Relaxed structures: In0.25Ga0.75As/In0.375Ga0.625As on In0.125Al0.875As(001)

Each layer is strained to the substrate's lattice, and an alloy is one quasirandom cell.

A superlattice of the two layers (As48Ga32In16), relaxed in r2SCAN:
96
Lattice="8.0865 0 0 0 8.0865 0 0 0 35.1345" pbc="T T T"
Ga 4.082 4.079 0.72
Ga 8.04 4.091 0.671
Ga 4.095 8.038 0.693
In 8.043 8.037 0.666
As 2.005 4.079 2.003
As 2.115 8.056 2.074
As 6.072 4.065 2.186
As 5.984 8.071 2.258
In 2.03 2.042 3.605
Ga 6.052 2.038 3.636
Ga 6.053 6.053 3.64
In 2.03 6.047 3.671
As 4.126 2.032 5.147
As 8 2.021 5.131
As 4.154 6.054 5.149
As 7.974 6.066 5.133
Ga 4.09 4.052 6.527
Ga 8.031 4.052 6.529
Ga 4.093 8.077 6.53
Ga 8.033 8.078 6.529
As 2.029 4.126 7.844
As 2.019 8 7.861
As 6.064 0.005 7.994
As 6.048 4.039 7.977
In 2.039 2.029 9.373
Ga 6.05 2.033 9.376
Ga 2.037 6.052 9.351
Ga 6.052 6.054 9.369
As 8.077 5.981 10.734
As 7.979 2.106 10.82
As 4.059 6.074 10.804
As 4.153 2.008 10.888
Ga 4.089 4.056 12.225
Ga 8.024 4.06 12.249
Ga 4.105 8.071 12.273
In 8.028 8.067 12.283
As 2.027 4.029 13.523
As 2.124 0.017 13.655
As 6.035 4.057 13.738
As 5.968 8.081 13.87
In 2.056 2.068 15.218
Ga 6.019 2.063 15.226
In 2.054 6.023 15.162
Ga 6.019 6.029 15.207
As 7.996 5.989 16.609
As 7.988 2.113 16.677
As 4.122 6.041 16.725
As 4.132 2.035 16.796
Ga 8.045 4.088 18.113
Ga 4.086 8.043 18.14
Ga 4.078 4.075 18.162
In 8.056 8.061 18.165
As 2.01 4.129 19.488
As 6.071 4.13 19.57
As 2.139 7.991 19.603
As 5.955 7.989 19.684
Ga 2.058 6.02 21.05
In 2.063 2.055 21.063
In 6.026 2.054 21.12
Ga 6.032 6.02 21.107
As 0.015 6.057 22.428
As 0.017 2.009 22.62
As 4.031 5.954 22.55
As 4.027 2.127 22.742
In 0.008 4.084 24.136
Ga 4.038 4.087 24.148
In 0.007 8.027 24.141
In 4.037 8.039 24.141
As 5.965 4.065 25.646
As 2.124 4.064 25.654
As 2.022 8.079 25.767
As 6.066 8.079 25.758
Ga 2.056 2.061 27.093
Ga 6.032 2.061 27.092
Ga 2.056 6.039 27.089
Ga 6.032 6.039 27.09
As 0.004 5.965 28.407
As 0.004 2.137 28.451
As 4.04 6.071 28.514
As 4.041 2.016 28.559
Ga 0.008 4.083 29.932
Ga 4.037 4.074 29.915
In 0.011 8.068 29.923
Ga 4.037 8.053 29.958
As 2.042 4.126 31.332
As 6.049 4.131 31.296
As 5.98 7.994 31.417
As 2.112 7.997 31.453
Ga 6.031 6.02 32.842
In 2.069 2.058 32.912
In 6.026 2.059 32.852
Ga 2.064 6.02 32.888
As 8.065 5.967 34.219
As 4.077 6.037 34.35
As 8.062 2.121 34.412
As 4.079 2.029 34.543
